Relaxed surfaces of Mg5In2 (Ibam)

Miller indices refer to the conventional cell with roughly a = 7.3 Å, b = 14.0 Å, c = 6.2 Å. A slab's termination, or an adsorbate's site, needn't be the most stable one. Unless it was free, the lattice is the bulk crystal's, which may come from another functional.

A (110) slab (8 In and 20 Mg atoms), relaxed in r2SCAN:
28
Lattice="6.2157 0 0 3.1078 7.9374 0 0 0 26.3358" pbc="T T F"
Mg 6.216 0.375 7.301
In 3.108 0.645 7.425
Mg 6.216 5.717 8.206
Mg 1.57 2.959 8.541
Mg 4.645 2.959 8.541
In 3.108 5.555 8.613
Mg 4.68 7.854 9.968
Mg 7.752 7.854 9.968
In 6.216 2.296 11.019
Mg 4.641 4.936 11.232
Mg 7.791 4.936 11.232
Mg 3.108 2.167 11.555
In 6.216 7.155 12.53
Mg 3.108 7.681 12.666
Mg 6.216 3.623 13.67
In 3.108 4.149 13.806
Mg 3.108 1.2 14.781
Mg 4.683 6.368 15.104
Mg 7.749 6.368 15.104
In 6.216 1.071 15.316
Mg 1.572 3.45 16.368
Mg 4.644 3.45 16.368
In 6.216 5.749 17.722
Mg 1.57 0.407 17.795
Mg 4.645 0.407 17.795
Mg 3.108 5.587 18.13
In 3.108 2.722 18.911
Mg 6.216 2.992 19.035

A (110) slab with In4Mg3 beyond the crystal's formula (18 In and 38 Mg atoms), relaxed in r2SCAN:
56
Lattice="6.2157 0 0 0 15.8748 0 0 0 26.3358" pbc="T T F"
Mg 0 0.315 7.266
In 3.108 8.408 7.325
In 3.108 0.59 7.397
In 0 8.502 7.397
Mg 3.108 13.623 8.237
Mg 0 5.645 8.263
Mg 1.571 2.914 8.505
Mg 4.644 2.914 8.505
In 3.108 5.527 8.641
Mg 1.525 10.861 8.585
Mg 4.69 10.861 8.585
In 0 13.463 8.622
Mg 1.536 7.832 9.988
Mg 4.68 7.832 9.988
Mg 1.57 15.787 9.96
Mg 4.646 15.787 9.96
In 0 2.315 10.982
In 3.108 10.205 11.07
Mg 1.536 12.876 11.239
Mg 4.68 12.876 11.239
Mg 1.573 4.924 11.259
Mg 4.643 4.924 11.259
Mg 3.108 2.166 11.547
Mg 0 10.097 11.558
In 0 7.167 12.527
In 3.108 15.108 12.516
Mg 3.108 7.607 12.654
Mg 0 15.672 12.665
Mg 0 3.569 13.671
Mg 3.108 11.634 13.682
In 3.108 4.134 13.82
In 0 12.075 13.808
Mg 3.108 1.201 14.789
Mg 0 9.145 14.778
Mg 1.536 6.365 15.097
Mg 4.68 6.365 15.097
Mg 1.573 14.318 15.076
Mg 4.643 14.318 15.076
In 3.108 9.036 15.265
In 0 1.052 15.354
Mg 1.536 11.409 16.348
Mg 4.68 11.409 16.348
Mg 1.57 3.455 16.376
Mg 4.646 3.455 16.376
In 0 5.779 17.714
In 3.108 13.714 17.695
Mg 1.571 0.453 17.831
Mg 4.644 0.453 17.831
Mg 1.525 8.381 17.75
Mg 4.69 8.381 17.75
Mg 3.108 5.618 18.099
Mg 0 13.597 18.073
In 3.108 2.776 18.938
In 0 10.74 18.939
In 3.108 10.834 19.011
Mg 0 3.051 19.07

A (110) slab with In4Mg3 beyond the crystal's formula (10 In and 18 Mg atoms), relaxed in r2SCAN:
28
Lattice="6.2157 0 0 3.1078 7.9374 0 0 0 26.3358" pbc="T T F"
In 6.216 0.449 7.313
In 3.108 0.557 7.383
Mg 6.216 5.65 8.268
Mg 1.583 2.924 8.533
Mg 4.633 2.924 8.533
In 3.108 5.526 8.651
Mg 4.679 7.848 9.98
Mg 7.753 7.848 9.98
In 6.216 2.315 10.999
Mg 4.644 4.947 11.277
Mg 7.788 4.947 11.277
Mg 3.108 2.175 11.533
In 6.216 7.2 12.512
Mg 3.108 7.722 12.657
Mg 6.216 3.582 13.679
In 3.108 4.104 13.824
Mg 3.108 1.192 14.803
Mg 4.68 6.357 15.059
Mg 7.752 6.357 15.059
In 6.216 1.051 15.337
Mg 1.571 3.457 16.355
Mg 4.645 3.457 16.355
In 6.216 5.778 17.684
Mg 1.583 0.442 17.803
Mg 4.633 0.442 17.803
Mg 3.108 5.654 18.067
In 3.108 2.809 18.953
In 6.216 2.918 19.023

A (110) slab with Mg7 beyond the crystal's formula (14 In and 42 Mg atoms), relaxed in r2SCAN:
56
Lattice="8.5241 0 0 3.9917 11.5757 0 0 0 26.3358" pbc="T T F"
Mg 0.435 0.065 7.307
Mg 7.978 3.129 7.306
Mg 6.607 6.032 7.298
In 5.754 8.927 7.453
Mg 3.08 7.879 8.201
Mg 5.243 2.058 8.388
Mg 9.583 5.425 8.528
Mg 2.152 2.531 8.563
In 4.043 4.907 8.584
Mg 8.466 8.339 8.56
In 10.318 10.73 8.617
Mg 7.322 11.17 8.603
Mg 7.889 1.445 9.939
Mg 6.771 4.305 9.925
Mg 5.609 7.225 9.981
Mg 4.488 10.081 9.993
In 2.133 0.837 11.044
In 8.391 6.628 11.026
Mg 4.029 3.28 11.248
Mg 2.904 6.125 11.218
Mg 10.275 9.051 11.233
Mg 5.178 0.335 11.262
Mg 9.407 3.696 11.526
Mg 7.145 9.468 11.559
In 6.669 2.623 12.523
In 4.389 8.395 12.534
Mg 6.007 5.672 12.653
Mg 12.241 11.483 12.671
Mg 3.386 1.343 13.683
Mg 9.667 7.108 13.665
In 2.724 4.392 13.813
In 8.996 10.196 13.801
Mg 8.51 3.32 14.81
Mg 6.24 9.123 14.777
Mg 6.489 0.89 15.118
Mg 5.364 3.735 15.088
Mg 4.215 6.681 15.074
Mg 11.634 9.54 15.103
In 1.002 0.388 15.31
In 7.26 6.179 15.292
Mg 8.897 8.51 16.342
Mg 2.622 2.71 16.411
Mg 10.028 5.57 16.396
Mg 7.776 11.366 16.354
Mg 6.063 7.421 17.733
In 3.067 7.861 17.719
Mg 8.334 1.59 17.808
In 5.35 2.109 17.752
Mg 7.241 4.484 17.773
Mg 4.919 10.252 17.776
Mg 4.15 4.957 17.947
Mg 10.305 10.712 18.134
In 7.631 9.664 18.883
Mg 2.786 0.983 19.038
Mg 1.415 3.886 19.03
Mg 8.958 6.95 19.028

A (110) slab with Mg3 beyond the crystal's formula (14 In and 38 Mg atoms), relaxed in r2SCAN:
52
Lattice="6.2157 0 0 0 15.8748 0 0 0 26.3358" pbc="T T F"
Mg 3.108 8.317 7.212
In 0 8.602 7.297
Mg 0 5.808 8.232
Mg 1.516 10.905 8.427
Mg 4.7 10.905 8.427
Mg 1.581 3.166 8.703
Mg 4.635 3.166 8.703
Mg 3.108 13.491 8.715
In 3.108 5.667 8.753
In 0 13.492 8.929
Mg 1.565 0.048 9.806
Mg 4.65 0.048 9.806
Mg 1.531 7.991 9.911
Mg 4.685 7.991 9.911
In 3.108 10.442 10.891
In 0 2.374 11.006
Mg 1.572 5.066 11.402
Mg 4.644 5.066 11.402
Mg 3.108 2.233 11.497
Mg 0 10.223 11.474
Mg 1.519 12.97 11.541
Mg 4.697 12.97 11.541
In 0 7.36 12.42
In 3.108 15.268 12.441
Mg 3.108 7.961 12.613
Mg 0 15.769 12.594
Mg 0 3.472 13.741
Mg 3.108 11.281 13.722
In 3.108 3.974 13.895
In 0 11.881 13.915
Mg 3.108 1.134 14.839
Mg 1.519 6.271 14.794
Mg 4.697 6.271 14.794
Mg 0 9.019 14.862
Mg 1.572 14.175 14.934
Mg 4.644 14.175 14.934
In 0 0.992 15.33
In 3.108 8.8 15.445
Mg 1.531 11.251 16.425
Mg 4.685 11.251 16.425
Mg 1.565 3.319 16.529
Mg 4.65 3.319 16.529
In 0 5.75 17.407
Mg 1.581 0.2 17.633
Mg 4.635 0.2 17.633
Mg 3.108 5.751 17.621
In 3.108 13.575 17.582
Mg 1.516 8.337 17.909
Mg 4.7 8.337 17.909
Mg 0 13.434 18.103
In 0 10.639 19.038
Mg 3.108 10.925 19.123

A (110) slab with In6 beyond the crystal's formula (18 In and 30 Mg atoms), relaxed in r2SCAN:
48
Lattice="8.5241 0 0 3.9917 11.5757 0 0 0 24.0394" pbc="T T F"
In 2.407 2.609 7.296
In 7.539 11.218 7.364
In 3.179 7.9 7.484
Mg 9.991 5.461 7.565
Mg 8.801 8.537 7.562
Mg 5.331 2.056 7.822
In 4.329 4.911 7.964
In 10.572 10.914 8.061
Mg 8.339 1.635 8.441
Mg 4.876 10.192 8.47
Mg 7.125 4.441 8.554
Mg 5.893 7.333 8.579
In 8.591 6.703 9.839
In 2.366 0.918 9.923
Mg 9.557 3.739 10.404
Mg 3.041 6.192 10.413
Mg 7.273 9.516 10.366
Mg 4.105 3.313 10.518
Mg 10.401 9.084 10.452
Mg 5.243 0.333 10.554
In 6.904 2.664 11.101
In 4.649 8.538 11.155
Mg 6.22 5.765 11.306
Mg 12.454 11.553 11.284
Mg 3.173 1.25 12.734
Mg 9.454 7.038 12.755
In 2.489 4.351 12.938
In 8.736 10.053 12.884
Mg 5.288 3.702 13.522
Mg 4.15 6.682 13.486
Mg 6.352 0.823 13.627
Mg 8.36 3.276 13.636
Mg 11.508 9.507 13.588
Mg 6.111 9.075 13.673
In 7.027 6.097 14.116
In 0.802 0.313 14.2
Mg 2.268 2.574 15.485
Mg 7.491 11.258 15.46
Mg 9.578 5.381 15.599
Mg 8.509 8.399 15.569
In 2.813 7.677 15.979
In 5.063 2.105 16.076
Mg 4.062 4.959 16.218
Mg 7.926 1.554 16.474
Mg 4.584 10.054 16.478
In 10.205 10.691 16.555
In 6.986 4.406 16.743
In 5.845 7.373 16.676

A (110) slab with In2Mg3 beyond the crystal's formula (8 In and 18 Mg atoms), relaxed in r2SCAN:
26
Lattice="6.2157 0 0 3.1078 7.9374 0 0 0 25.4312" pbc="T T F"
In 6.216 2.69 7.161
Mg 3.108 2.311 7.746
Mg 4.653 5.121 7.908
Mg 7.778 5.121 7.908
Mg 6.216 0.123 8.684
In 6.216 7.459 8.682
Mg 6.216 3.399 10.034
In 3.108 3.994 10.266
Mg 3.108 1.145 11.135
Mg 4.674 6.331 11.179
Mg 7.757 6.331 11.179
In 6.216 0.928 11.694
Mg 1.54 3.367 12.716
Mg 4.675 3.367 12.716
In 6.216 5.806 13.737
Mg 1.541 0.402 14.252
Mg 4.674 0.402 14.252
Mg 3.108 5.588 14.296
In 3.108 2.74 15.165
Mg 6.216 3.334 15.397
Mg 6.216 6.61 16.747
In 3.108 7.212 16.749
Mg 1.562 1.612 17.523
Mg 4.653 1.612 17.523
Mg 3.108 4.422 17.686
In 6.216 4.044 18.271

A (110) slab with Mg3 beyond the crystal's formula (6 In and 18 Mg atoms), relaxed in r2SCAN:
24
Lattice="6.2157 0 0 3.1078 7.9374 0 0 0 24.0394" pbc="T T F"
Mg 1.617 3.198 7.5
Mg 4.599 3.198 7.5
Mg 6.216 5.727 7.605
In 3.108 5.745 7.858
Mg 1.575 0.221 8.616
Mg 4.641 0.221 8.616
In 6.216 2.521 9.827
Mg 3.108 2.302 10.374
Mg 4.628 5.067 10.43
Mg 7.804 5.067 10.43
In 6.216 7.396 11.184
Mg 3.108 7.931 11.377
Mg 6.216 3.373 12.662
In 3.108 3.908 12.856
Mg 4.696 6.237 13.609
Mg 7.736 6.237 13.609
Mg 3.108 1.065 13.666
In 6.216 0.846 14.212
Mg 1.575 3.146 15.424
Mg 4.641 3.146 15.424
In 6.216 5.559 16.182
Mg 3.108 5.577 16.434
Mg 1.617 0.169 16.539
Mg 4.599 0.169 16.539

A (110) slab with Mg5 beyond the crystal's formula (14 In and 40 Mg atoms), relaxed in r2SCAN:
54
Lattice="8.5241 0 0 3.9917 11.5757 0 0 0 26.3358" pbc="T T F"
Mg 0.28 0.335 7.314
Mg 6.729 5.764 7.334
In 8.025 3.142 7.512
Mg 5.361 2.081 8.205
Mg 2.236 2.547 8.494
Mg 2.898 7.831 8.521
Mg 8.327 8.308 8.491
Mg 7.28 11.205 8.463
In 4.069 4.981 8.623
Mg 9.582 5.39 8.56
In 10.282 10.657 8.605
Mg 4.562 10.113 9.848
Mg 5.674 7.257 9.881
Mg 7.871 1.427 10.013
Mg 6.758 4.305 10.028
In 2.171 0.871 10.969
In 8.462 6.654 10.998
Mg 5.183 0.348 11.24
Mg 4.034 3.268 11.237
Mg 2.952 6.133 11.309
Mg 10.323 9.09 11.31
Mg 7.166 9.498 11.515
Mg 9.417 3.682 11.56
In 6.682 2.622 12.531
In 4.461 8.428 12.474
Mg 12.378 11.49 12.649
Mg 6.102 5.754 12.68
Mg 3.291 1.261 13.656
Mg 9.53 7.101 13.687
In 2.71 4.393 13.805
In 8.924 10.163 13.862
Mg 8.5 3.333 14.775
Mg 6.219 9.093 14.82
Mg 6.44 0.882 15.027
Mg 11.586 9.501 15.026
Mg 5.359 3.747 15.099
Mg 4.21 6.667 15.095
In 0.931 0.361 15.338
In 7.221 6.145 15.366
Mg 2.635 2.711 16.308
Mg 10.046 5.588 16.322
Mg 8.823 8.478 16.488
Mg 7.71 11.334 16.455
In 5.324 2.034 17.713
In 3.103 7.934 17.731
Mg 8.335 1.626 17.776
Mg 7.157 4.469 17.841
Mg 5.057 10.284 17.845
Mg 10.486 10.76 17.815
Mg 6.105 7.386 17.873
Mg 4.032 4.934 18.131
In 1.368 3.874 18.823
Mg 2.663 1.251 19.002
Mg 9.113 6.68 19.021

A (110) slab with In2 beyond the crystal's formula (10 In and 20 Mg atoms), relaxed in r2SCAN:
30
Lattice="6.2157 0 0 3.1078 7.9374 0 0 0 27.3186" pbc="T T F"
In 1.552 0.004 7.101
Mg 4.656 0.044 7.221
In 6.132 2.556 8.008
Mg 4.6 5.118 8.627
Mg 3.043 2.263 8.701
Mg 7.757 5.033 8.718
In 6.256 7.325 9.763
Mg 0.048 0.066 9.873
Mg 6.188 3.368 10.909
In 3.105 3.984 11.124
Mg 3.114 1.137 12.098
Mg 4.665 6.276 12.166
Mg 7.781 6.277 12.179
In 6.225 0.937 12.688
Mg 1.55 3.37 13.658
Mg 4.666 3.364 13.661
In 6.206 5.796 14.631
Mg 4.65 0.456 15.139
Mg 1.551 0.458 15.153
Mg 3.101 5.596 15.22
In 3.111 2.749 16.195
Mg 6.244 3.365 16.409
Mg 6.168 6.668 17.445
In 3.068 7.346 17.556
Mg 4.675 1.7 18.601
Mg 3.173 4.47 18.618
Mg 1.616 1.615 18.691
In 6.299 4.177 19.31
Mg 7.776 6.689 20.098
In 4.664 6.729 20.218

A (110) slab with Mg7 beyond the crystal's formula (6 In and 22 Mg atoms), relaxed in r2SCAN:
28
Lattice="6.2157 0 0 3.1078 7.9374 0 0 0 26.3358" pbc="T T F"
Mg 6.216 0.516 7.318
Mg 3.108 0.695 7.336
Mg 6.216 5.693 8.362
Mg 1.572 3.005 8.557
Mg 4.644 3.005 8.557
In 3.108 5.614 8.59
Mg 4.685 7.9 9.948
Mg 7.747 7.9 9.948
In 6.216 2.321 11.013
Mg 4.637 4.974 11.258
Mg 7.794 4.974 11.258
Mg 3.108 2.192 11.526
In 6.216 7.187 12.52
Mg 3.108 7.694 12.656
Mg 6.216 3.61 13.68
In 3.108 4.117 13.816
Mg 3.108 1.175 14.81
Mg 4.687 6.33 15.078
Mg 7.745 6.33 15.078
In 6.216 1.045 15.323
Mg 1.577 3.404 16.387
Mg 4.639 3.404 16.387
In 6.216 5.69 17.746
Mg 1.572 0.362 17.779
Mg 4.644 0.362 17.779
Mg 3.108 5.611 17.973
Mg 3.108 2.671 19
Mg 6.216 2.851 19.018

A (110) slab with In10Mg2 beyond the crystal's formula (14 In and 12 Mg atoms), relaxed in r2SCAN:
26
Lattice="6.2157 0 0 3.1078 7.9374 0 0 0 25.4312" pbc="T T F"
In 6.216 2.588 7.071
In 3.108 2.327 7.291
In 4.623 5.181 7.893
In 7.808 5.181 7.893
Mg 6.216 0.048 8.789
In 6.216 7.649 8.8
Mg 6.216 3.276 10.007
In 3.108 3.573 10.187
Mg 4.658 6.11 11.021
Mg 7.774 6.11 11.021
Mg 3.108 0.855 11.577
In 6.216 0.765 11.789
Mg 1.519 3.367 12.716
Mg 4.696 3.367 12.716
In 6.216 5.968 13.642
Mg 3.108 5.879 13.854
Mg 1.558 0.623 14.41
Mg 4.658 0.623 14.41
In 3.108 3.161 15.244
Mg 6.216 3.457 15.424
Mg 6.216 6.685 16.642
In 3.108 7.021 16.632
In 1.593 1.552 17.538
In 4.623 1.552 17.538
In 3.108 4.406 18.14
In 6.216 4.145 18.361

A (110) slab (8 In and 20 Mg atoms), relaxed in r2SCAN+rVV10:
28
Lattice="6.2012 0 0 3.1006 7.9211 0 0 0 26.286" pbc="T T F"
Mg 6.201 0.359 7.279
In 3.101 0.637 7.418
Mg 6.201 5.697 8.182
Mg 1.566 2.946 8.526
Mg 4.635 2.946 8.526
In 3.101 5.536 8.607
Mg 4.668 7.83 9.951
Mg 7.734 7.83 9.951
In 6.201 2.283 11.002
Mg 4.631 4.918 11.213
Mg 7.772 4.918 11.213
Mg 3.101 2.154 11.536
In 6.201 7.132 12.507
Mg 3.101 7.656 12.642
Mg 6.201 3.61 13.644
In 3.101 4.134 13.779
Mg 3.101 1.191 14.75
Mg 4.671 6.348 15.073
Mg 7.731 6.348 15.073
In 6.201 1.062 15.284
Mg 1.567 3.435 16.335
Mg 4.634 3.435 16.335
In 6.201 5.73 17.679
Mg 1.566 0.399 17.76
Mg 4.635 0.399 17.76
Mg 3.101 5.568 18.104
In 3.101 2.708 18.868
Mg 6.201 2.985 19.008

A (112) slab (16 In and 40 Mg atoms), relaxed in r2SCAN+rVV10 with the first 26 atoms held:
56
Lattice="8.5063 0 0 0.0168 13.3541 0 0 0 24.7095" pbc="T T F"
Mg 4.28 4.025 10.251
Mg 0.987 5.315 10.306
Mg 5.248 11.992 10.306
In 6.513 5.987 10.647
Mg 2.089 12.008 10.744
Mg 7.941 0.361 10.957
Mg 3.696 7.038 10.957
Mg 1.059 8.744 11.17
In 5.125 1.412 11.266
Mg 2.145 2.083 11.608
Mg 6.406 8.76 11.608
Mg 7.358 3.373 11.663
In 3.717 9.893 11.948
In 2.545 4.904 12.761
Mg 7.411 11.424 13.046
Mg 8.363 6.036 13.102
Mg 4.118 12.713 13.102
In 1.121 0.031 13.443
Mg 5.204 6.052 13.54
Mg 6.811 1.082 13.753
Mg 2.566 7.759 13.753
Mg 4.174 2.789 13.965
In 8.256 8.81 14.062
Mg 1.015 2.805 14.404
Mg 5.276 9.482 14.404
Mg 1.983 10.771 14.459
In 4.914 3.505 7.21
Mg 6.49 11.352 7.494
Mg 2.251 4.415 7.642
In 3.562 11.995 7.782
Mg 1.317 10.068 7.863
Mg 4.792 6.34 7.986
Mg 0.678 13.033 7.988
Mg 7.414 4.633 8.09
Mg 6.379 1.214 8.3
In 1.97 7.306 8.378
Mg 7.483 8.072 8.648
Mg 3.309 1.419 8.672
Mg 4.323 9.32 8.861
In 0.549 2.438 9.099
In 7.914 10.864 10.023
In 6.855 3.933 14.686
In 5.714 12.358 15.611
Mg 1.939 5.477 15.849
Mg 2.937 0.024 16.038
Mg 7.286 6.725 16.061
In 4.293 7.49 16.331
Mg 8.373 0.228 16.409
Mg 7.355 10.164 16.619
Mg 5.585 1.764 16.721
Mg 1.47 8.456 16.723
Mg 4.946 4.729 16.846
In 2.701 2.801 16.927
Mg 4.012 10.382 17.067
Mg 8.279 3.444 17.215
In 1.348 11.292 17.5

A (130) slab (12 In and 30 Mg atoms), relaxed in r2SCAN+rVV10:
42
Lattice="6.2012 0 0 3.1006 12.9891 0 0 0 25.3767" pbc="T T F"
Mg 1.524 4.041 7.402
Mg 4.674 4.041 7.398
Mg 6.2 6.809 7.528
In 3.099 6.476 7.685
In 3.095 1.66 8.262
Mg 3.1 9.385 8.473
Mg 4.637 12.112 8.638
Mg 7.763 12.114 8.64
In 6.204 9.577 8.9
Mg 6.198 1.884 9.034
Mg 3.101 4.095 10.15
In 6.205 4.708 10.111
Mg 4.664 7.267 10.185
Mg 7.737 7.272 10.183
Mg 3.101 0.454 11.063
In 3.097 12.863 11.27
Mg 7.73 10.38 11.445
Mg 4.671 10.381 11.45
Mg 6.201 2.632 12.281
In 3.101 7.968 12.55
Mg 1.547 5.37 12.687
Mg 4.654 5.366 12.69
In 3.1 2.768 12.827
Mg 6.202 8.103 13.096
Mg 1.53 0.355 13.926
Mg 4.673 0.356 13.932
In 6.205 10.862 14.107
Mg 3.1 10.281 14.314
Mg 1.537 3.469 15.191
Mg 4.665 3.463 15.193
Mg 3.1 6.641 15.227
In 6.197 6.028 15.265
Mg 6.204 8.852 16.343
In 6.198 1.159 16.477
Mg 4.665 11.613 16.739
Mg 7.74 11.611 16.736
Mg 3.101 1.35 16.904
In 3.106 9.075 17.114
In 3.102 4.26 17.692
Mg 6.202 3.927 17.849
Mg 4.677 6.695 17.975
Mg 7.729 6.695 17.978

A (021) slab (20 In and 50 Mg atoms), relaxed in r2SCAN+rVV10:
70
Lattice="7.2792 0 0 0 18.7565 0 0 0 24.3279" pbc="T T F"
In 5.758 6.517 7.303
Mg 3.83 8.822 7.263
In 5.161 15.895 7.303
Mg 7.089 18.2 7.263
In 5.572 2 7.415
Mg 3.785 4.328 7.382
Mg 1.515 6.556 7.443
In 5.347 11.378 7.415
Mg 7.134 13.706 7.382
Mg 2.125 15.934 7.443
Mg 7.156 9.177 7.605
Mg 3.763 18.555 7.605
Mg 1.091 2.197 8.113
Mg 2.549 11.575 8.113
Mg 6.111 4.167 9.455
Mg 4.808 13.545 9.455
In 1.755 4.579 9.732
Mg 3.853 6.698 9.654
In 1.885 13.957 9.732
Mg 7.066 16.076 9.654
Mg 3.674 2.203 9.78
In 1.932 9.145 9.802
Mg 7.245 11.581 9.78
In 1.708 18.523 9.802
Mg 7.152 7.095 10.028
Mg 3.767 16.473 10.028
Mg 6.086 0.254 10.156
Mg 4.833 9.632 10.156
Mg 1.225 2.106 11.795
Mg 2.414 11.485 11.795
Mg 3.635 4.654 12.003
Mg 0.004 14.033 12.003
In 5.625 2.476 12.066
In 5.294 11.854 12.066
Mg 3.65 0.152 12.164
Mg 7.269 9.531 12.164
Mg 0.004 5.029 12.325
In 5.294 7.207 12.262
Mg 3.635 14.407 12.325
In 5.625 16.586 12.262
Mg 2.414 7.577 12.533
Mg 1.225 16.955 12.533
Mg 6.086 0.051 14.172
Mg 4.833 9.429 14.172
Mg 3.767 2.588 14.3
Mg 7.152 11.966 14.3
In 1.708 0.538 14.525
Mg 7.245 7.48 14.547
In 1.932 9.917 14.525
Mg 3.674 16.859 14.547
In 1.885 5.104 14.595
In 1.755 14.483 14.595
Mg 7.066 2.985 14.674
Mg 3.853 12.363 14.674
Mg 4.808 5.516 14.873
Mg 6.111 14.894 14.873
Mg 2.549 7.486 16.214
Mg 1.091 16.865 16.214
Mg 3.763 0.506 16.723
Mg 7.156 9.885 16.723
Mg 2.125 3.127 16.884
Mg 7.134 5.355 16.946
In 5.347 7.683 16.913
Mg 1.515 12.506 16.884
Mg 3.785 14.734 16.946
In 5.572 17.061 16.913
In 5.161 3.166 17.025
In 5.758 12.545 17.025
Mg 7.089 0.861 17.065
Mg 3.83 10.24 17.065

A (121) slab (12 In and 30 Mg atoms), relaxed in r2SCAN+rVV10 with the first 14 atoms held:
42
Lattice="8.5063 0 0 0.8542 9.5243 0 0 0 25.5234" pbc="T T F"
Mg 6.264 6.106 11.09
Mg 0.836 7.659 11.185
Mg 5.304 0.439 11.761
Mg 2.145 0.817 11.983
Mg 6.811 3.18 12.117
Mg 2.971 5.543 12.252
In 8.498 5.526 13.005
In 7.962 0.58 13.141
In 4.53 7.9 13.053
In 3.994 2.955 13.19
Mg 1.015 2.937 13.943
Mg 5.681 5.3 14.077
Mg 1.841 7.663 14.212
Mg 7.188 8.042 14.434
Mg 8.566 2.366 7.438
Mg 2.771 3.763 7.519
Mg 8.451 5.692 8.148
Mg 5.282 5.938 8.142
Mg 1.468 8.507 8.206
Mg 5.16 1.196 8.454
In 2.257 1.294 8.987
In 6.682 3.604 9.127
In 7.143 8.167 9.071
In 2.619 6.008 9.246
Mg 4.231 8.281 9.969
Mg 7.907 1.021 10.156
Mg 4.074 3.417 10.324
Mg 0.953 3.782 10.513
Mg 3.152 0.785 15.014
Mg 6.183 2.324 15.071
Mg 3.033 4.712 15.689
Mg 8.463 5.007 15.956
Mg 8.334 0.227 16.155
Mg 4.56 7.398 16.157
In 1.387 2.569 16.985
In 5.387 0.213 17.063
In 5.761 4.887 17.06
In 1.776 7.121 17.162
Mg 7.432 7.245 17.701
Mg 4.112 2.665 17.844
Mg 3.284 9.521 17.944
Mg 7.2 2.525 17.967

A (132) slab (20 In and 50 Mg atoms), relaxed in r2SCAN+rVV10 with the first 26 atoms held:
70
Lattice="8.5063 0 0 3.9688 15.3183 0 0 0 26.8374" pbc="T T F"
Mg 1.841 6.12 11.388
Mg 3.825 13.779 11.388
In 4.849 11.037 11.632
Mg 7.188 6.429 11.699
Mg 3.043 2.859 12.044
In 9.352 13.57 12.111
Mg 8.391 3.168 12.356
Mg 10.375 10.827 12.356
In 1.415 0.534 12.766
Mg 4.004 8.509 12.846
Mg 4.551 5.418 13.09
Mg 6.535 13.077 13.09
Mg 7.082 9.986 13.335
In 5.702 2.642 13.415
Mg 7.232 0.009 13.825
Mg 9.217 7.668 13.825
Mg 4.074 0.318 14.136
In 1.734 4.926 14.069
In 6.237 7.458 14.549
Mg 3.898 12.066 14.482
Mg 7.261 4.716 14.793
Mg 9.245 12.375 14.793
In 10.776 9.742 15.203
Mg 0.889 2.398 15.283
Mg 3.421 6.966 15.528
Mg 5.405 14.625 15.528
Mg 6.244 14.983 7.56
Mg 9.317 14.888 7.654
In 7.744 12.476 7.842
Mg 6.961 2.207 8.226
Mg 8.653 9.723 8.155
Mg 6.971 6.636 8.497
Mg 10.009 7.007 8.5
In 12.043 14.786 8.499
Mg 5.059 12.207 8.892
In 4.056 1.76 9.02
Mg 2.886 4.304 9.014
Mg 10.388 12.403 9.283
In 8.498 4.406 9.509
Mg 2.988 9.43 9.744
Mg 1.079 1.596 9.876
Mg 6.072 9.084 9.917
In 4.381 6.685 9.986
Mg 5.673 3.932 10.502
Mg 7.179 14.61 10.459
Mg 7.726 11.526 10.661
Mg 6.247 0.792 10.897
In 8.839 8.728 11.008
Mg 3.911 3.84 15.736
In 6.571 11.866 15.791
Mg 8.109 9.292 16.237
Mg 6.042 1.545 16.276
Mg 4.991 9.467 16.515
In 11.031 14.113 16.564
Mg 9.211 6.016 16.916
In 3.12 1.271 17.143
Mg 6.057 6.134 17.25
Mg 8.084 13.906 17.359
In 7.587 3.599 17.678
Mg 10.108 11.526 17.754
Mg 8.693 0.869 17.917
Mg 4.791 12.948 17.986
Mg 10.642 8.507 18.194
In 3.37 5.82 18.335
Mg 1.799 3.456 18.522
Mg 4.873 3.316 18.613
Mg 6.919 10.84 18.713
In 7.787 7.992 18.834
In 3.939 10.567 19.243
Mg 5.015 7.954 19.502

A (111) slab (20 In and 50 Mg atoms), relaxed in r2SCAN+rVV10 with the first 24 atoms held:
70
Lattice="9.5625 0 0 4.0214 14.8415 0 0 0 25.552" pbc="T T F"
Mg 5.121 10.346 10.879
In 7.514 3.477 11.034
In 2.54 3.529 11.189
Mg 8.954 10.603 11.645
Mg 7.892 0.571 11.669
Mg 5.027 1.877 11.657
Mg 11.819 9.297 11.657
In 4.743 7.645 12.125
In 9.332 7.697 12.281
Mg 2.162 0.828 12.435
Mg 2.256 6.191 12.699
Mg 9.048 13.612 12.699
Mg 7.037 5.734 12.853
Mg 4.267 13.155 12.853
Mg 9.902 3.676 13.117
In 6.754 11.648 13.271
In 11.342 11.701 13.427
Mg 7.037 2.627 13.895
Mg 4.172 3.933 13.883
Mg 7.132 8.742 13.907
Mg 4.267 10.048 13.895
In 9.524 0.975 14.363
In 4.551 1.027 14.518
Mg 10.964 8.999 14.673
Mg 7.724 7.422 7.208
In 10.288 6.097 7.549
Mg 4.967 8.751 7.711
In 5.328 5.785 7.891
Mg 7.926 4.384 8.107
Mg 2.765 4.169 8.242
Mg 4.818 11.925 8.293
Mg 7.863 0.639 8.452
Mg 5.517 2.651 8.615
Mg 9.687 11.672 8.582
In 7.277 10.149 8.726
In 12.196 10.076 8.768
Mg 3.008 1.069 9.314
Mg 9.765 8.533 9.295
Mg 2.979 7.071 9.441
Mg 9.893 2.493 9.63
In 9.542 14.41 9.75
In 4.611 14.355 9.918
Mg 6.962 7.466 10.227
Mg 9.747 5.478 10.445
Mg 7.077 12.818 10.356
Mg 11.884 12.447 10.531
Mg 4.966 5.004 10.747
Mg 11.12 14.342 14.805
Mg 4.202 6.898 15.021
Mg 6.339 13.868 15.107
Mg 9.009 6.527 15.196
Mg 9.123 11.88 15.325
In 1.912 4.991 15.634
In 6.544 4.936 15.802
Mg 2.171 2.011 15.922
Mg 3.544 12.275 16.111
Mg 9.056 3.435 16.238
Mg 6.321 10.813 16.257
In 8.808 9.196 16.826
In 3.89 9.27 16.784
Mg 6.547 1.854 16.937
Mg 6.399 7.674 16.971
Mg 4.201 3.865 17.1
Mg 9.299 0.335 17.31
Mg 11.268 7.42 17.259
Mg 4.138 0.12 17.445
In 10.757 13.561 17.661
Mg 11.119 10.595 17.841
In 5.798 13.249 18.003
Mg 8.361 11.923 18.344
